Relaxed surfaces of BaAc2O4 (Cmcm)

Miller indices refer to the conventional cell with roughly a = 3.7 Å, b = 12.4 Å, c = 12.1 Å. A slab's termination, or an adsorbate's site, needn't be the most stable one. Unless it was free, the lattice is the bulk crystal's, which may come from another functional.

A (130) slab (12 Ac, 6 Ba and 24 O atoms), relaxed in RPBE:
42
Lattice="8.475 0 0 0 12.3038 0 0 0 23.6529" pbc="T T F"
O 4.877 9.228 8.108
Ba 2.261 9.228 8.357
Ac 5.868 7.092 8.725
Ac 5.868 11.364 8.725
O 8.318 7.444 8.773
O 8.318 11.012 8.773
O 3.206 6.301 9.225
O 3.206 12.154 9.225
Ac 0.91 0.778 9.368
Ac 0.91 5.374 9.368
O 6.679 1.28 9.569
O 6.679 4.872 9.569
Ba 4.613 3.076 9.656
O 1.924 3.076 9.778
O 2.359 9.228 10.866
Ba 8.155 9.228 10.985
O 5.829 7.471 11.127
O 5.829 10.985 11.127
Ac 3.398 7.091 11.59
Ac 3.398 11.364 11.59
O 0.855 0 11.826
O 0.855 6.152 11.826
Ac 6.788 0.939 12.062
Ac 6.788 5.213 12.062
O 4.356 1.319 12.526
O 4.356 4.833 12.526
Ba 2.03 3.076 12.668
O 7.826 3.076 12.787
O 8.261 9.228 13.875
Ba 5.572 9.228 13.996
O 3.506 7.432 14.084
O 3.506 11.024 14.084
Ac 0.8 6.93 14.285
Ac 0.8 11.526 14.285
O 6.979 0.149 14.428
O 6.979 6.003 14.428
Ac 4.317 0.94 14.927
O 1.867 1.292 14.88
O 1.867 4.86 14.88
Ac 4.317 5.212 14.927
Ba 7.924 3.076 15.296
O 5.308 3.076 15.545

A (130) slab with C added as an adsorbate (12 Ac, 6 Ba, 1 C and 24 O atoms, net moment 2 μB), relaxed in RPBE with the first 24 atoms held:
43
Lattice="8.475 0 0 0 12.3038 0 0 0 23.6529" pbc="T T F"
O 4.877 9.228 6.858
Ba 2.261 9.228 7.107
Ac 5.868 7.092 7.475
O 8.318 7.444 7.523
O 8.318 11.012 7.523
Ac 5.868 11.364 7.475
O 3.206 6.301 7.975
O 3.206 12.154 7.975
Ac 0.91 0.778 8.118
Ac 0.91 5.374 8.118
O 6.679 1.28 8.319
O 6.679 4.872 8.319
Ba 4.613 3.076 8.406
O 1.924 3.076 8.528
O 2.359 9.228 9.616
Ba 8.155 9.228 9.735
O 5.829 7.471 9.877
O 5.829 10.985 9.877
Ac 3.398 7.091 10.34
Ac 3.398 11.364 10.34
O 0.855 0 10.576
O 0.855 6.152 10.576
Ac 6.788 0.939 10.812
Ac 6.788 5.213 10.812
O 4.355 1.309 11.279
O 4.412 4.851 11.305
Ba 1.981 3.056 11.423
O 7.781 3.103 11.524
O 8.318 9.277 12.489
O 3.245 7.404 12.826
O 3.386 11.034 12.843
Ba 5.636 9.169 12.86
Ac 0.898 7.021 13.026
Ac 0.821 11.511 13.026
O 6.99 0.243 13.214
O 1.834 1.327 13.611
O 1.799 4.83 13.608
Ac 4.281 0.913 13.686
Ac 4.152 5.128 13.742
O 7.11 5.513 13.723
C 6.559 6.698 13.693
Ba 7.889 2.877 14.099
O 5.188 3.026 14.34

A (130) slab (12 Ac, 6 Ba and 24 O atoms), relaxed in RPBE with the first 24 atoms held:
42
Lattice="8.475 0 0 0 12.3038 0 0 0 23.6529" pbc="T T F"
O 4.877 9.228 6.858
Ba 2.261 9.228 7.107
Ac 5.868 7.092 7.475
O 8.318 7.444 7.523
O 8.318 11.012 7.523
Ac 5.868 11.364 7.475
O 3.206 6.301 7.975
O 3.206 12.154 7.975
Ac 0.91 0.778 8.118
Ac 0.91 5.374 8.118
O 6.679 1.28 8.319
O 6.679 4.872 8.319
Ba 4.613 3.076 8.406
O 1.924 3.076 8.528
O 2.359 9.228 9.616
Ba 8.155 9.228 9.735
O 5.829 7.471 9.877
O 5.829 10.985 9.877
Ac 3.398 7.091 10.34
Ac 3.398 11.364 10.34
O 0.855 0 10.576
O 0.855 6.152 10.576
Ac 6.788 0.939 10.812
Ac 6.788 5.213 10.812
O 4.349 1.33 11.254
O 4.361 4.842 11.289
Ba 2 3.077 11.413
O 7.81 3.061 11.559
O 8.293 9.239 12.608
Ba 5.739 9.577 12.717
O 3.35 7.377 12.834
O 3.325 11.089 12.832
Ac 0.845 6.945 13.036
Ac 0.817 11.534 13.03
O 6.716 12.07 13.057
O 7.052 5.825 13.229
O 1.81 1.331 13.62
Ac 4.264 0.979 13.662
O 1.847 4.837 13.666
Ac 4.296 5.228 13.68
Ba 7.937 3.346 14.085
O 5.274 3.081 14.299
